Relaxed structures from a DFT study of the asymmetric 48.9° grain boundary (1 -4 0)/(-10 -2 7) (Σ51) in CsCl-type OsAl

They can include metastable forms and reference structures, such as a clean host or a free molecule. Learned potentials proposed many of the starting structures, and made any amorphous part.

A form of the boundary (121 Al and 121 Os atoms), relaxed in r2SCAN:
242
Lattice="8.9927 0 -0.0013 0 12.3593 0.0004 1.3006 3.2345 30.2067" pbc="T T T"
Al 0 0 0
Al 3 0.006 0.007
Os 1.507 7.635 0.365
Os 4.504 7.647 0.377
Os 7.479 7.633 0.369
Al 3.004 2.908 0.745
Al 5.992 2.92 0.738
Al 8.987 2.926 0.738
Os 1.495 10.537 1.065
Os 4.496 10.538 1.081
Os 7.502 10.53 1.061
Al 3.009 5.803 1.45
Al 5.973 5.799 1.445
Al 9.004 5.803 1.424
Os 1.486 1.117 1.833
Os 4.501 1.102 1.839
Os 7.491 1.116 1.815
Al 3.016 8.718 2.19
Al 6.003 8.739 2.21
Al 8.976 8.702 2.155
Os 1.479 3.98 2.552
Os 4.507 3.972 2.568
Os 7.508 4.003 2.562
Al 2.964 11.634 2.876
Al 6.056 11.587 2.861
Al 8.968 11.681 2.889
Os 7.522 6.862 3.237
Os 1.483 6.873 3.259
Os 4.486 6.894 3.264
Al 2.967 2.215 3.682
Al 6.044 2.24 3.69
Al 8.966 2.217 3.742
Os 1.457 9.841 3.919
Os 7.56 9.843 4.017
Os 4.503 9.832 4.081
Al 3.02 5.047 4.289
Al 6.014 5.096 4.343
Al 8.973 5.064 4.406
Os 4.551 12.702 4.578
Os 1.445 12.716 4.757
Os 7.473 12.708 4.79
Al 6.076 7.96 4.909
Al 2.883 8.035 5.001
Al 8.994 7.983 5.02
Os 1.542 3.316 5.645
Os 7.405 3.385 5.628
Os 4.499 3.441 5.711
Al 2.961 10.938 5.72
Al 9.08 10.839 5.899
Al 5.994 10.978 5.857
Os 1.672 6.132 6.124
Os 4.539 6.18 6.2
Al 3.138 1.338 6.268
Al 5.922 1.485 6.429
Os 7.339 6.255 6.362
Al 8.822 1.446 6.573
Os 4.551 8.901 6.684
Os 7.34 9.057 6.838
Al 8.976 4.588 7.211
Al 0.348 7.577 7.585
Os 3.168 4.576 7.701
Os 1.73 12.108 7.696
Os 5.792 4.587 7.835
Al 1.663 2.428 8.008
Os 3.04 7.207 8.089
Al 2.697 9.801 8.092
Al 7.625 11.627 8.111
Os 4.295 2.238 8.306
Os 5.749 7.219 8.264
Al 4.28 12.081 8.275
Os 5.675 10.1 8.697
Al 6.637 1.841 9.02
Os 7.982 6.09 9.148
Al 7.818 8.81 9.286
Os 9.004 1.135 9.402
Al 8.634 3.676 9.627
Os 1.294 8.442 9.737
Al 1.543 5.886 9.837
Al 0.72 10.989 9.807
Os 2.242 3.487 10.058
Os 4.164 5.672 10.09
Al 2.596 13.275 10.132
Os 3.174 10.772 10.3
Al 3.792 8.269 10.385
Al 4.711 3.118 10.648
Os 5.099 12.867 10.65
Os 6.18 7.758 10.875
Al 6.592 5.197 11.061
Al 5.616 10.347 11.123
Os 7.15 2.641 11.323
Al 7.599 12.459 11.337
Al 8.656 7.374 11.547
Os 8.137 9.93 11.488
Os 9.147 4.872 11.723
Al 0.654 2.313 11.82
Os 1.126 12.169 11.986
Os 2.17 7.079 12.138
Al 1.65 9.626 12.088
Al 2.689 4.579 12.301
Os 3.133 2.005 12.415
Al 3.651 11.823 12.594
Al 4.654 6.688 12.71
Os 4.121 9.229 12.738
Os 5.163 4.169 12.891
Al 5.588 1.585 13.036
Os 6.166 11.444 13.245
Al 6.628 8.87 13.301
Os 7.141 6.347 13.365
Al 7.65 3.821 13.551
Os 8.129 13.598 13.66
Al 8.649 11.056 13.797
Os 9.144 8.519 13.882
Al 0.661 6 14.002
Os 1.153 3.438 14.128
Al 1.651 13.257 14.26
Os 2.146 10.7 14.39
Al 2.623 8.146 14.519
Os 3.165 5.627 14.585
Al 3.644 3.064 14.687
Os 4.145 12.888 14.883
Al 4.632 10.337 15.023
Os 5.144 7.797 15.103
Al 5.657 5.258 15.184
Os 6.144 2.707 15.324
Al 6.644 12.531 15.519
Os 7.124 9.968 15.621
Al 7.666 7.449 15.688
Os 8.143 4.895 15.817
Al 8.638 2.338 15.947
Os 9.136 12.157 16.079
Al 9.628 9.595 16.204
Os 1.145 7.076 16.325
Al 1.64 4.539 16.41
Os 2.16 1.997 16.547
Al 2.639 11.774 16.656
Os 3.148 9.248 16.842
Al 3.66 6.725 16.906
Os 4.123 4.151 16.962
Al 4.701 14.009 17.171
Os 5.126 11.426 17.316
Os 6.168 6.366 17.469
Al 5.634 8.907 17.497
Al 6.638 3.772 17.613
Os 7.155 13.59 17.792
Al 7.6 11.016 17.906
Al 8.638 5.969 18.118
Os 8.119 8.516 18.069
Os 9.163 3.426 18.221
Al 9.634 13.282 18.387
Os 1.142 10.723 18.483
Os 2.152 5.665 18.719
Al 1.633 8.221 18.66
Al 2.69 3.136 18.87
Os 3.139 12.954 18.883
Al 4.673 5.248 19.084
Al 3.697 10.398 19.145
Os 4.109 7.837 19.332
Os 5.19 2.728 19.557
Al 5.578 12.477 19.559
Al 6.497 7.326 19.821
Os 7.115 4.823 19.907
Al 7.693 2.32 20.074
Os 6.125 9.922 20.117
Os 8.047 12.108 20.149
Al 9.569 4.605 20.4
Al 8.745 9.709 20.37
Os 8.994 7.153 20.47
Al 1.655 11.918 20.58
Os 1.285 14.46 20.805
Al 2.471 6.784 20.92
Os 2.307 9.505 21.058
Al 3.652 13.754 21.187
Os 4.613 5.494 21.51
Al 6.009 3.514 21.932
Os 4.54 8.376 21.942
Os 5.994 13.357 21.901
Al 2.663 3.967 22.096
Al 7.591 5.794 22.115
Os 7.249 8.388 22.118
Al 8.626 13.167 22.199
Os 4.496 11.008 22.372
Os 8.559 3.487 22.511
Os 7.12 11.019 22.506
Al 9.941 8.017 22.622
Al 1.313 11.007 22.995
Os 2.948 6.537 23.369
Os 5.738 6.694 23.522
Al 1.466 14.149 23.634
Os 2.95 9.34 23.845
Al 4.367 14.11 23.778
Al 7.151 14.256 23.939
Os 5.75 9.415 24.007
Os 8.616 9.463 24.083
Al 1.209 4.755 24.308
Al 4.295 4.617 24.35
Al 7.328 4.657 24.487
Os 5.79 12.153 24.496
Os 2.883 12.21 24.579
Os 8.747 12.279 24.562
Al 1.295 7.612 25.186
Al 7.406 7.559 25.206
Al 4.212 7.635 25.298
Os 2.816 2.887 25.417
Os 8.843 2.879 25.45
Os 5.738 2.893 25.628
Al 1.316 10.531 25.801
Al 4.275 10.499 25.864
Al 7.268 10.548 25.918
Os 5.786 5.763 26.126
Os 2.729 5.752 26.19
Os 8.831 5.754 26.287
Al 1.323 13.378 26.465
Al 4.245 13.355 26.517
Al 7.322 13.38 26.525
Os 5.803 8.701 26.942
Os 8.806 8.722 26.948
Os 2.767 8.733 26.97
Al 1.321 3.913 27.318
Al 4.233 4.008 27.346
Al 7.325 3.961 27.331
Os 2.781 11.592 27.644
Os 5.782 11.623 27.639
Os 8.81 11.615 27.655
Al 4.286 6.855 27.997
Al 7.273 6.877 28.017
Al 1.313 6.893 28.052
Os 2.798 14.479 28.392
Os 5.787 14.493 28.368
Os 8.803 14.478 28.374
Al 1.284 9.792 28.783
Al 4.315 9.795 28.762
Al 7.28 9.792 28.757
Os 2.787 5.065 29.145
Os 5.793 5.057 29.126
Os 8.794 5.057 29.142
Al 1.302 12.669 29.469
Al 4.297 12.675 29.469
Al 7.285 12.687 29.462
Os 5.784 7.948 29.83
Os 2.81 7.962 29.838
Os 8.782 7.96 29.842
Al 7.289 15.589 30.2

A form of the boundary (123 Al and 123 Os atoms), relaxed in r2SCAN:
246
Lattice="8.9927 0 0.0084 0 12.3593 -0.0054 1.1866 3.1255 30.4694" pbc="T T T"
Al 0 0 0
Al 2.986 -0.001 0.006
Os 1.498 7.633 0.368
Os 4.502 7.644 0.362
Os 7.491 7.633 0.363
Al 2.989 2.922 0.764
Al 6.004 2.923 0.753
Al 8.989 2.935 0.755
Os 1.483 10.526 1.061
Os 4.503 10.537 1.053
Os 7.507 10.526 1.051
Al 5.993 5.8 1.441
Al 8.99 5.799 1.435
Al 3.001 5.799 1.451
Os 1.477 1.119 1.84
Os 4.5 1.115 1.832
Os 7.507 1.122 1.833
Al 3.024 8.713 2.166
Al 5.993 8.721 2.18
Al 8.976 8.708 2.171
Os 1.472 3.989 2.584
Os 4.511 3.979 2.582
Os 7.505 3.998 2.596
Al 2.959 11.629 2.848
Al 6.047 11.616 2.835
Al 8.987 11.649 2.893
Os 4.505 6.875 3.244
Os 1.471 6.868 3.251
Os 7.511 6.863 3.262
Al 2.983 2.233 3.695
Al 6.03 2.239 3.714
Al 8.971 2.232 3.771
Os 1.5 9.814 3.909
Os 7.495 9.832 3.966
Os 4.512 9.87 4.004
Al 3.011 5.055 4.315
Al 6.009 5.083 4.375
Al 8.97 5.066 4.45
Os 4.527 12.686 4.588
Os 1.489 12.749 4.723
Os 7.474 12.71 4.773
Al 2.976 8.025 4.922
Al 6.042 7.996 4.941
Al 8.961 7.988 5.035
Os 1.564 3.316 5.69
Os 7.394 3.374 5.743
Al 9.056 10.87 5.67
Os 4.484 3.449 5.771
Al 2.978 10.93 5.754
Al 5.998 10.934 5.869
Os 1.681 6.191 6.143
Os 4.499 6.219 6.182
Al 3.136 1.331 6.335
Al 5.877 1.398 6.398
Os 7.297 6.242 6.392
Al 8.915 1.395 6.537
Os 4.544 8.919 6.739
Os 1.532 9.054 6.748
Os 7.362 9.059 6.91
Al 9.041 4.617 7.259
Os 3.129 4.593 7.75
Os 1.623 11.991 7.733
Al 9.179 7.327 7.755
Os 5.696 4.711 7.867
Al 8.036 11.329 7.949
Al 1.718 2.383 8.092
Al 7.145 2.762 8.249
Os 3.057 7.182 8.155
Os 5.71 7.252 8.328
Os 4.476 2.259 8.421
Al 3.027 9.831 8.413
Al 4.077 12.16 8.383
Os 5.74 10.384 8.723
Al 6.458 12.898 9.124
Os 7.871 5.923 9.244
Os 8.88 1.155 9.39
Al 7.729 8.752 9.388
Al 8.877 3.692 9.797
Os 1.246 8.467 9.797
Al 1.531 5.911 9.966
Al 0.734 10.98 9.97
Os 2.306 3.468 10.155
Os 4.143 5.604 10.159
Al 2.446 13.265 10.27
Al 3.699 8.141 10.54
Os 3.166 10.763 10.555
Al 4.7 3.025 10.826
Os 4.913 12.762 10.893
Os 6.134 7.647 10.984
Al 6.557 5.103 11.237
Al 5.632 10.223 11.19
Os 7.136 2.533 11.255
Al 7.572 12.4 11.53
Al 8.63 7.335 11.635
Os 8.112 9.868 11.589
Os 9.125 4.842 11.868
Al 0.625 2.278 11.959
Os 1.082 12.114 12.14
Al 1.608 9.547 12.233
Os 2.13 7.017 12.266
Al 2.647 4.517 12.451
Os 3.097 1.947 12.555
Al 4.619 6.625 12.85
Os 4.095 9.164 12.849
Al 3.577 11.749 12.855
Os 5.112 4.105 13.039
Al 5.591 1.539 13.136
Os 6.102 11.366 13.35
Al 6.595 8.795 13.41
Os 7.122 6.273 13.496
Al 7.591 3.709 13.597
Os 8.102 13.54 13.78
Al 8.583 10.989 13.925
Os 9.1 8.46 14.007
Al 0.65 5.958 14.137
Os 1.096 3.387 14.261
Al 1.618 13.209 14.406
Al 2.588 8.085 14.641
Os 2.084 10.632 14.573
Os 3.14 5.57 14.732
Al 3.584 3.01 14.844
Al 4.578 10.27 15.146
Os 4.116 12.844 15.051
Os 5.104 7.736 15.235
Al 5.629 5.201 15.323
Os 6.092 2.627 15.418
Al 6.624 12.461 15.626
Os 7.067 9.901 15.738
Al 7.62 7.387 15.829
Os 8.124 4.84 15.897
Al 8.59 2.263 16.063
Os 9.112 12.085 16.209
Al 9.558 9.514 16.332
Al 1.625 4.482 16.544
Os 1.108 7.012 16.463
Os 2.106 1.932 16.689
Al 2.617 11.763 16.872
Os 3.086 9.199 16.973
Os 4.106 4.106 17.12
Al 3.612 6.677 17.059
Al 4.617 13.933 17.333
Os 5.096 11.367 17.431
Al 6.631 3.722 17.615
Os 6.112 6.308 17.62
Al 5.589 8.846 17.62
Os 7.111 13.525 17.915
Al 7.56 10.954 18.019
Al 8.6 5.925 18.237
Os 8.078 8.454 18.204
Os 9.126 3.358 18.33
Al 9.583 13.193 18.511
Os 1.083 10.629 18.601
Al 1.578 8.137 18.835
Al 2.635 3.072 18.94
Os 2.096 5.604 18.88
Al 3.65 10.368 19.232
Os 3.072 12.939 19.215
Al 4.576 5.249 19.279
Os 4.074 7.825 19.486
Os 5.295 2.709 19.577
Al 5.508 12.447 19.644
Os 7.042 4.708 19.914
Al 6.509 7.33 19.93
Al 7.762 2.207 20.2
Os 6.065 9.868 20.311
Os 7.901 12.004 20.315
Al 9.474 4.492 20.499
Al 8.676 9.561 20.504
Os 8.962 7.004 20.672
Al 1.331 11.779 20.673
Al 2.478 6.72 21.082
Os 1.327 14.317 21.079
Os 2.337 9.549 21.225
Al 3.75 2.574 21.345
Os 4.468 5.088 21.747
Os 5.732 13.213 22.048
Al 6.131 3.311 22.087
Al 7.18 5.641 22.057
Os 4.497 8.22 22.142
Al 3.063 12.709 22.221
Os 7.151 8.29 22.315
Al 8.49 13.088 22.378
Al 2.172 4.142 22.521
Os 4.512 10.76 22.603
Os 8.585 3.481 22.737
Al 1.029 8.144 22.714
Os 7.079 10.878 22.72
Al 1.167 10.855 23.21
Os 2.846 6.412 23.56
Os 8.675 6.417 23.722
Os 5.664 6.553 23.731
Al 1.293 14.077 23.932
Os 2.911 9.23 24.077
Al 4.331 14.073 24.072
Al 7.072 14.14 24.135
Os 5.709 9.252 24.288
Os 8.526 9.28 24.327
Al 4.21 4.538 24.601
Al 7.23 4.541 24.715
Os 5.724 12.023 24.699
Os 2.814 12.098 24.727
Al 1.152 4.601 24.8
Os 8.644 12.155 24.78
Al 1.247 7.484 25.435
Al 7.232 7.447 25.547
Al 4.165 7.476 25.528
Os 8.719 2.723 25.747
Os 2.734 2.762 25.697
Os 5.681 2.786 25.881
Al 1.237 10.405 26.019
Al 4.199 10.389 26.094
Al 7.197 10.417 26.155
Os 2.713 5.64 26.504
Os 5.696 5.601 26.465
Os 8.708 5.658 26.56
Al 1.237 13.24 26.699
Al 4.178 13.232 26.756
Al 7.225 13.239 26.774
Os 2.697 8.609 27.207
Os 5.703 8.596 27.226
Os 8.737 8.603 27.218
Al 1.221 3.823 27.577
Al 7.249 3.843 27.621
Al 4.161 3.856 27.635
Os 2.703 11.474 27.874
Os 5.697 11.493 27.888
Os 8.736 11.482 27.886
Al 1.232 6.764 28.299
Al 4.215 6.751 28.29
Al 7.184 6.759 28.303
Os 2.701 14.35 28.637
Os 5.708 14.357 28.637
Os 8.731 14.353 28.63
Al 1.218 9.673 29.035
Al 4.215 9.671 29.028
Al 7.207 9.672 29.019
Os 2.701 4.945 29.418
Os 5.705 4.935 29.416
Os 8.725 4.945 29.408
Al 1.219 12.537 29.715
Al 4.203 12.549 29.717
Al 7.219 12.55 29.706
Os 2.717 7.839 30.107
Os 5.706 7.828 30.108
Os 8.71 7.839 30.102
Al 7.222 15.472 30.464

A form of the boundary (123 Al and 123 Os atoms), relaxed in r2SCAN:
246
Lattice="8.9927 0 -0.001 0 12.3593 0.0118 1.0947 3.2212 30.6104" pbc="T T T"
Al 0 0 0
Al 2.985 12.357 0.022
Os 1.496 7.629 0.359
Os 4.507 7.629 0.351
Os 7.487 7.63 0.354
Al 2.991 2.909 0.745
Al 6.005 2.917 0.734
Al 8.987 2.917 0.74
Os 1.483 10.54 1.085
Os 7.505 10.545 1.073
Os 4.507 10.55 1.067
Al 5.996 5.794 1.448
Al 8.991 5.798 1.439
Al 2.993 5.802 1.461
Os 1.486 1.115 1.846
Os 4.508 1.112 1.83
Os 7.498 1.113 1.834
Al 3.023 8.702 2.141
Al 5.995 8.72 2.169
Al 8.971 8.706 2.158
Os 1.477 3.977 2.568
Os 4.506 3.972 2.563
Os 7.506 3.992 2.578
Al 2.983 11.647 2.885
Al 6.043 11.627 2.88
Al 8.984 11.672 2.932
Os 1.459 6.879 3.242
Os 4.508 6.87 3.238
Os 7.501 6.863 3.255
Al 3.001 2.227 3.711
Al 6.031 2.221 3.712
Al 8.975 2.205 3.74
Os 1.514 9.794 3.893
Os 4.49 9.825 3.975
Os 7.496 9.826 3.96
Al 2.989 5.088 4.3
Al 5.984 5.091 4.367
Al 8.999 5.091 4.424
Os 4.563 12.716 4.645
Os 1.511 12.756 4.752
Al 2.957 7.961 4.914
Os 7.495 12.706 4.93
Al 6.056 7.995 4.955
Al 8.906 7.973 5.061
Os 7.436 3.395 5.587
Al 9.112 10.809 5.633
Os 1.579 3.365 5.678
Os 4.446 3.423 5.677
Al 2.997 10.928 5.747
Al 5.958 10.883 5.762
Os 1.64 6.194 6.213
Os 4.488 6.173 6.24
Al 3.168 1.315 6.389
Os 7.321 6.232 6.356
Al 5.923 1.543 6.515
Al 8.982 1.62 6.465
Os 4.485 8.88 6.688
Os 1.504 9.027 6.724
Os 7.292 9.147 6.992
Al 8.986 4.59 7.283
Al 8.042 11.904 7.554
Al 5.912 4.372 7.693
Os 3.084 4.626 7.741
Al 9.111 7.368 7.791
Os 1.695 12.108 7.752
Al 1.698 2.434 8.121
Os 3.079 7.213 8.209
Os 5.714 7.161 8.3
Os 4.327 2.323 8.437
Al 2.817 9.922 8.4
Al 4.354 12.108 8.595
Os 5.191 9.512 9.037
Al 6.584 1.539 9.235
Os 7.786 5.982 9.284
Os 6.804 11.285 9.431
Al 7.695 8.804 9.476
Os 9.025 1.175 9.553
Al 8.598 3.643 9.758
Os 1.162 8.484 9.858
Al 0.508 11.01 9.869
Al 1.464 5.942 9.987
Os 2.19 3.527 10.185
Os 4.078 5.666 10.254
Al 2.546 13.315 10.303
Os 3.057 10.801 10.561
Al 3.566 8.195 10.656
Al 4.617 3.104 10.856
Os 6.02 7.72 11.031
Os 5.021 12.924 10.953
Al 6.506 5.2 11.333
Al 5.49 10.356 11.382
Os 7.072 2.665 11.485
Al 7.552 12.508 11.581
Al 8.529 7.387 11.708
Os 8.049 9.957 11.69
Os 9.059 4.877 11.876
Al 0.58 2.323 11.978
Os 1.057 12.162 12.145
Os 2.024 7.068 12.341
Al 1.528 9.605 12.268
Al 2.582 4.576 12.485
Os 3.037 2.016 12.612
Al 3.557 11.842 12.827
Al 4.537 6.685 12.917
Os 4.003 9.227 12.97
Os 5.049 4.164 13.102
Al 5.514 1.612 13.256
Al 6.533 8.871 13.476
Os 6.068 11.455 13.481
Os 7.039 6.367 13.564
Al 7.554 3.841 13.729
Os 8.048 13.626 13.867
Al 8.564 11.074 13.989
Os 9.032 8.525 14.069
Al 0.547 5.993 14.198
Os 1.04 3.435 14.321
Al 1.549 13.252 14.443
Os 2.046 10.7 14.588
Al 2.507 8.14 14.719
Os 3.046 5.627 14.797
Al 3.528 3.06 14.886
Os 4.041 12.892 15.091
Al 4.53 10.341 15.239
Os 5.042 7.805 15.304
Al 5.554 5.269 15.368
Os 6.042 2.718 15.517
Al 6.556 12.55 15.721
Os 7.037 9.983 15.81
Al 7.577 7.47 15.888
Os 8.038 4.91 16.02
Al 8.535 2.358 16.165
Os 9.043 12.175 16.287
Al 9.537 9.617 16.41
Os 1.052 7.085 16.539
Al 1.52 4.536 16.618
Os 2.036 1.983 16.74
Al 2.53 11.769 16.879
Os 3.045 9.242 17.044
Os 4.016 4.155 17.126
Al 3.551 6.739 17.132
Al 4.57 13.998 17.352
Os 5.035 11.446 17.505
Os 6.081 6.383 17.638
Al 5.546 8.925 17.691
Al 6.527 3.768 17.781
Os 7.047 13.594 17.995
Al 7.502 11.034 18.123
Al 8.555 6.004 18.339
Os 8.06 8.541 18.267
Os 9.027 3.448 18.462
Al 9.504 13.287 18.629
Os 1.025 10.732 18.732
Os 2.035 5.653 18.918
Al 1.555 8.223 18.899
Al 2.532 3.101 19.027
Os 3.011 12.945 19.122
Al 4.594 5.254 19.226
Al 3.578 10.41 19.275
Os 4.064 7.89 19.577
Os 5.062 2.685 19.654
Al 5.467 12.505 19.751
Os 7.027 4.808 20.046
Al 6.518 7.415 19.951
Al 7.538 2.294 20.305
Os 6.006 9.944 20.353
Os 7.894 12.083 20.423
Al 8.619 9.668 20.621
Al 9.576 4.599 20.738
Os 8.922 7.126 20.749
Al 1.486 11.967 20.849
Al 2.389 6.806 21.131
Os 1.059 14.434 21.054
Os 3.28 4.324 21.176
Os 2.297 9.628 21.324
Al 3.5 14.071 21.373
Os 4.893 6.097 21.57
Al 5.73 3.501 22.013
Al 7.267 5.688 22.208
Os 5.757 13.287 22.171
Os 4.37 8.449 22.307
Os 7.005 8.396 22.398
Al 8.386 13.176 22.486
Al 0.973 8.242 22.817
Os 8.388 3.502 22.856
Os 7 10.984 22.867
Al 4.172 11.237 22.914
Al 2.042 3.706 23.053
Al 1.098 11.02 23.324
Os 2.792 6.462 23.615
Os 8.58 6.583 23.883
Os 5.599 6.73 23.92
Al 1.101 13.989 24.143
Al 4.161 14.066 24.093
Al 6.916 14.294 24.219
Os 2.763 9.378 24.251
Os 5.596 9.436 24.368
Os 8.444 9.416 24.395
Al 4.126 4.727 24.846
Al 7.087 4.682 24.86
Os 5.638 12.187 24.931
Os 8.504 12.245 24.93
Al 0.972 4.801 24.975
Os 2.648 12.214 25.02
Al 1.178 7.637 25.547
Os 2.589 2.904 25.678
Al 4.028 7.614 25.652
Al 7.127 7.648 25.693
Os 8.573 2.854 25.855
Os 5.521 2.893 25.962
Al 1.085 10.519 26.184
Al 4.1 10.519 26.24
Al 7.095 10.522 26.307
Os 2.588 5.783 26.647
Os 5.594 5.785 26.632
Os 8.57 5.816 26.714
Al 1.108 13.405 26.867
Al 4.053 13.389 26.896
Al 7.083 13.382 26.896
Os 2.583 8.747 27.353
Os 5.576 8.74 27.37
Os 8.625 8.73 27.366
Al 1.1 3.937 27.675
Al 4.041 3.982 27.728
Al 7.101 3.962 27.722
Os 2.578 11.618 28.03
Os 5.578 11.638 28.044
Os 8.606 11.633 28.039
Al 1.113 6.904 28.449
Al 4.089 6.89 28.438
Al 7.061 6.907 28.467
Os 2.586 14.497 28.773
Os 5.576 14.497 28.777
Os 8.598 14.495 28.762
Al 7.091 9.808 29.146
Al 1.093 9.812 29.169
Al 4.088 9.816 29.159
Os 2.579 5.065 29.535
Os 5.576 5.059 29.54
Os 8.601 5.07 29.522
Al 1.097 12.693 29.868
Al 4.079 12.693 29.874
Al 7.093 12.7 29.863
Os 8.588 7.981 30.248
Os 2.597 7.98 30.253
Os 5.577 7.98 30.257
Al 7.098 3.253 30.585
